Relaxed structures: Pm-3m Ca3PN(110) on Pnma Ca3AsN(100)

2 cells of Ca3PN(110) on 1 of Ca3AsN(100), with [1-10] along [001]; the film is strained by +1.1% and +0.9% in the plane and −0.4% along its normal. The learned potential PET-MAD placed the film on the substrate, for up to three pairs of terminations. DFT then relaxed up to 6 Å on each side of the interface, with the rest of the substrate held and the rest of the film rigid, and the same atoms of each slab alone.

The interface (14 As, 84 Ca, 28 N and 14 P atoms), relaxed in r2SCAN+rVV10:
140
Lattice="6.6993 0 0 0 9.4959 0 0 0 60.48" pbc="T T F"
Ca 5.583 0.003 7.537
Ca 1.184 4.774 7.623
Ca 3.209 2.331 8.716
Ca 3.469 7.116 8.75
N 3.674 9.48 8.681
N 3.094 4.74 8.751
As 0.074 2.322 8.944
As 0.004 7.115 8.969
Ca 5.177 4.609 10.138
Ca 1.653 9.379 10.343
Ca 4.991 0.146 10.547
Ca 1.873 4.861 10.729
As 3.349 2.382 12.039
Ca 0.226 2.372 12.123
N 6.664 4.745 12.127
Ca 6.502 7.112 12.084
N 0.008 9.489 12.142
As 3.325 7.176 12.159
Ca 4.825 0.17 13.571
Ca 4.825 4.578 13.571
Ca 1.475 4.918 13.97
Ca 1.475 9.326 13.97
N 3.35 0 15.443
As 6.693 2.374 15.357
N 3.35 4.748 15.443
Ca 3.583 7.122 15.414
Ca 3.116 2.374 15.473
As 0.006 7.122 15.529
Ca 5.224 0.17 16.916
Ca 5.224 4.578 16.916
Ca 1.874 4.918 17.315
Ca 1.874 9.326 17.315
As 3.356 2.374 18.703
N 0 0 18.788
Ca 0.234 2.374 18.818
N 0 4.748 18.788
Ca 6.466 7.122 18.759
As 3.343 7.122 18.874
Ca 4.825 0.17 20.261
Ca 4.825 4.578 20.261
Ca 1.475 4.918 20.66
Ca 1.475 9.326 20.66
As 6.693 2.374 22.048
N 3.35 0 22.134
N 3.35 4.748 22.134
Ca 3.583 7.122 22.104
Ca 3.116 2.374 22.163
As 0.006 7.122 22.219
Ca 5.224 0.17 23.607
Ca 5.224 4.578 23.607
Ca 1.874 4.918 24.006
Ca 1.874 9.326 24.006
As 3.356 2.375 25.365
Ca 6.451 7.122 25.436
N 0.001 -0.001 25.465
Ca 0.251 2.374 25.485
N 0.001 4.75 25.464
As 3.346 7.122 25.554
Ca 4.825 0.2 26.928
Ca 4.828 4.55 26.931
Ca 1.479 4.934 27.323
Ca 1.477 9.31 27.327
As 6.693 2.376 28.66
Ca 3.648 7.122 28.75
N 3.353 0 28.793
N 3.352 4.748 28.792
Ca 3.055 2.374 28.853
As 0.012 7.122 28.881
Ca 5.231 0.266 30.248
Ca 5.219 4.477 30.26
Ca 1.886 4.998 30.641
Ca 1.895 9.248 30.65
P 3.394 2.378 31.991
Ca 6.306 7.121 32.032
N 0.001 0 32.086
N 0.002 4.747 32.086
Ca 0.365 2.374 32.194
P 3.31 7.122 32.215
Ca 4.85 0.229 33.586
Ca 4.871 4.516 33.602
Ca 1.496 5.051 33.876
Ca 1.474 9.195 33.89
N 3.311 0.002 35.359
Ca 3.14 2.374 35.376
P 6.694 2.371 35.371
N 3.315 4.746 35.361
Ca 3.574 7.123 35.371
P 6.653 7.117 35.464
Ca 1.658 0.001 37.032
Ca 5.008 0.001 37.032
Ca 1.658 4.749 37.032
Ca 5.008 4.749 37.032
N 6.683 0.001 38.686
P 3.333 2.375 38.686
Ca 6.683 2.375 38.686
N 6.683 4.749 38.686
P 3.333 7.122 38.686
Ca 6.683 7.122 38.686
Ca 1.658 0.001 40.341
Ca 5.008 0.001 40.341
Ca 1.658 4.749 40.341
Ca 5.008 4.749 40.341
N 3.333 0.001 41.995
Ca 3.333 2.375 41.995
P 6.683 2.375 41.995
N 3.333 4.749 41.995
Ca 3.333 7.122 41.995
P 6.683 7.122 41.995
Ca 1.658 0.001 43.65
Ca 5.008 0.001 43.65
Ca 1.658 4.749 43.65
Ca 5.008 4.749 43.65
N 6.683 0.001 45.304
P 3.333 2.375 45.304
Ca 6.683 2.375 45.304
N 6.683 4.749 45.304
P 3.333 7.122 45.304
Ca 6.683 7.122 45.304
Ca 1.658 0.001 46.958
Ca 5.008 0.001 46.958
Ca 1.658 4.749 46.958
Ca 5.008 4.749 46.958
P 0.04 2.379 48.531
P 0.04 7.127 48.531
N 3.356 0.002 48.604
Ca 3.287 2.375 48.596
N 3.356 4.75 48.604
Ca 3.287 7.122 48.596
Ca 5.313 4.745 49.966
Ca 5.313 9.493 49.966
Ca 1.935 0.001 50.523
Ca 1.935 4.749 50.523
P 3.487 2.381 51.672
P 3.487 7.129 51.672
N 6.548 0.001 51.918
Ca 0.192 2.376 51.908
N 6.548 4.749 51.918
Ca 0.192 7.124 51.908
Ca 4.597 0.006 53
Ca 4.597 4.754 53

The strained slab of Pm-3m Ca3PN(110) alone (42 Ca, 14 N and 14 P atoms), relaxed in r2SCAN+rVV10:
70
Lattice="6.6993 0 0 0 9.4959 0 0 0 35.84" pbc="T T F"
Ca 4.58 0.019 6.905
Ca 4.579 4.733 6.904
N 6.54 0.017 7.976
Ca 0.258 2.376 7.981
N 6.54 4.735 7.975
Ca 0.099 7.123 8.056
P 3.473 2.377 8.211
P 3.519 7.124 8.194
Ca 1.949 4.786 9.377
Ca 1.951 9.461 9.375
Ca 5.325 0.067 9.938
Ca 5.321 4.682 9.935
N 3.366 0.004 11.282
Ca 3.241 2.375 11.312
N 3.365 4.747 11.282
P 0.053 7.123 11.332
Ca 3.333 7.123 11.299
P 0.059 2.376 11.37
Ca 1.658 0.002 12.958
Ca 5.008 0.002 12.958
Ca 1.658 4.75 12.958
Ca 5.008 4.75 12.958
N 6.683 0.002 14.612
P 3.333 2.376 14.612
Ca 6.683 2.376 14.612
N 6.683 4.75 14.612
P 3.333 7.123 14.612
Ca 6.683 7.123 14.612
Ca 1.658 0.002 16.266
Ca 5.008 0.002 16.266
Ca 1.658 4.75 16.266
Ca 5.008 4.75 16.266
N 3.333 0.002 17.921
Ca 3.333 2.376 17.921
P 6.683 2.376 17.921
N 3.333 4.75 17.921
Ca 3.333 7.123 17.921
P 6.683 7.123 17.921
Ca 1.658 0.002 19.575
Ca 5.008 0.002 19.575
Ca 1.658 4.75 19.575
Ca 5.008 4.75 19.575
N 6.683 0.002 21.23
P 3.333 2.376 21.23
Ca 6.683 2.376 21.23
N 6.683 4.75 21.23
P 3.333 7.123 21.23
Ca 6.683 7.123 21.23
Ca 1.658 0.002 22.884
Ca 5.008 0.002 22.884
Ca 1.658 4.75 22.884
Ca 5.008 4.75 22.884
N 3.356 0.003 24.529
P 0.04 2.38 24.457
Ca 3.287 2.376 24.522
N 3.356 4.751 24.529
P 0.04 7.128 24.457
Ca 3.287 7.123 24.522
Ca 5.313 4.746 25.892
Ca 5.313 9.494 25.892
Ca 1.935 0.002 26.449
Ca 1.935 4.75 26.449
P 3.487 2.382 27.598
P 3.487 7.13 27.598
N 6.548 0.002 27.844
Ca 0.192 2.377 27.834
N 6.548 4.75 27.844
Ca 0.192 7.125 27.834
Ca 4.597 0.007 28.926
Ca 4.597 4.755 28.926

The interface (14 As, 84 Ca, 28 N and 14 P atoms), relaxed in r2SCAN+rVV10:
140
Lattice="6.6993 0 0 0 9.4959 0 0 0 60.48" pbc="T T F"
Ca 1.332 4.791 7.583
Ca 1.332 9.459 7.582
N 3.221 4.778 8.739
Ca 3.675 7.122 8.695
N 3.221 9.465 8.738
Ca 3.407 2.374 8.776
As 0.198 2.375 8.879
As 0.127 7.126 8.953
Ca 5.29 0.105 10.088
Ca 5.29 4.642 10.089
Ca 1.936 4.881 10.699
Ca 1.935 9.361 10.698
As 3.398 2.375 11.996
Ca 0.187 2.374 12.064
N 6.686 4.754 12.075
Ca 6.471 7.122 12.066
N 6.686 9.49 12.074
As 3.365 7.123 12.19
Ca 4.825 0.17 13.524
Ca 4.825 4.578 13.524
Ca 1.475 4.918 13.923
Ca 1.475 9.326 13.923
As 6.693 2.374 15.31
N 3.35 0 15.396
Ca 3.116 2.374 15.425
N 3.35 4.748 15.396
Ca 3.583 7.122 15.367
As 0.006 7.122 15.482
Ca 5.224 0.17 16.869
Ca 5.224 4.578 16.869
Ca 1.874 4.918 17.268
Ca 1.874 9.326 17.268
N 0 0 18.741
As 3.356 2.374 18.655
N 0 4.748 18.741
Ca 6.466 7.122 18.712
Ca 0.234 2.374 18.77
As 3.343 7.122 18.827
Ca 4.825 0.17 20.214
Ca 4.825 4.578 20.214
Ca 1.475 4.918 20.613
Ca 1.475 9.326 20.613
As 6.693 2.374 22
N 3.35 0 22.086
Ca 3.116 2.374 22.115
N 3.35 4.748 22.086
Ca 3.583 7.122 22.057
As 0.006 7.122 22.172
Ca 5.224 0.17 23.559
Ca 5.224 4.578 23.559
Ca 1.874 4.918 23.958
Ca 1.874 9.326 23.958
As 3.356 2.373 25.319
Ca 0.248 2.374 25.441
N 0 4.75 25.417
Ca 6.452 7.122 25.387
N 0.001 9.494 25.416
As 3.344 7.122 25.508
Ca 4.826 0.192 26.883
Ca 4.82 4.558 26.879
Ca 1.473 4.937 27.282
Ca 1.479 9.308 27.277
As 6.694 2.373 28.609
N 3.351 0.002 28.747
N 3.351 4.748 28.747
Ca 3.639 7.123 28.717
Ca 3.054 2.375 28.794
As 0.007 7.125 28.831
Ca 5.226 0.276 30.204
Ca 5.23 4.472 30.2
Ca 1.896 4.98 30.609
Ca 1.89 9.268 30.603
P 3.388 2.376 31.944
N 6.695 0.002 32.041
N 6.694 4.75 32.04
Ca 6.307 7.123 31.965
Ca 0.35 2.375 32.174
P 3.303 7.126 32.17
Ca 4.847 0.215 33.543
Ca 4.842 4.539 33.54
Ca 1.468 5.056 33.845
Ca 1.475 9.185 33.839
N 3.304 0.002 35.314
Ca 3.14 2.376 35.323
P 6.686 2.379 35.328
N 3.303 4.75 35.314
Ca 3.564 7.123 35.337
P 6.642 7.125 35.423
Ca 1.65 0.002 36.987
Ca 5 0.002 36.987
Ca 1.65 4.75 36.987
Ca 5 4.75 36.987
N 6.675 0.002 38.641
P 3.325 2.376 38.641
Ca 6.675 2.376 38.641
N 6.675 4.75 38.641
P 3.325 7.124 38.641
Ca 6.675 7.124 38.641
Ca 1.65 0.002 40.296
Ca 5 0.002 40.296
Ca 1.65 4.75 40.296
Ca 5 4.75 40.296
N 3.325 0.002 41.95
Ca 3.325 2.376 41.95
P 6.675 2.376 41.95
N 3.325 4.75 41.95
Ca 3.325 7.124 41.95
P 6.675 7.124 41.95
Ca 1.65 0.002 43.605
Ca 5 0.002 43.605
Ca 1.65 4.75 43.605
Ca 5 4.75 43.605
N 6.675 0.002 45.259
P 3.325 2.376 45.259
Ca 6.675 2.376 45.259
N 6.675 4.75 45.259
P 3.325 7.124 45.259
Ca 6.675 7.124 45.259
Ca 1.65 0.002 46.913
Ca 5 0.002 46.913
Ca 1.65 4.75 46.913
Ca 5 4.75 46.913
P 6.619 2.381 48.486
P 6.619 7.129 48.486
N 3.302 0.004 48.559
Ca 3.372 2.376 48.551
N 3.302 4.751 48.559
Ca 3.372 7.124 48.551
Ca 1.345 4.747 49.921
Ca 1.345 9.495 49.921
Ca 4.723 0.003 50.478
Ca 4.723 4.751 50.478
P 3.171 2.383 51.627
P 3.171 7.131 51.627
N 0.11 0.003 51.873
Ca 6.466 2.378 51.863
N 0.11 4.75 51.873
Ca 6.466 7.126 51.863
Ca 2.061 0.008 52.955
Ca 2.061 4.756 52.955
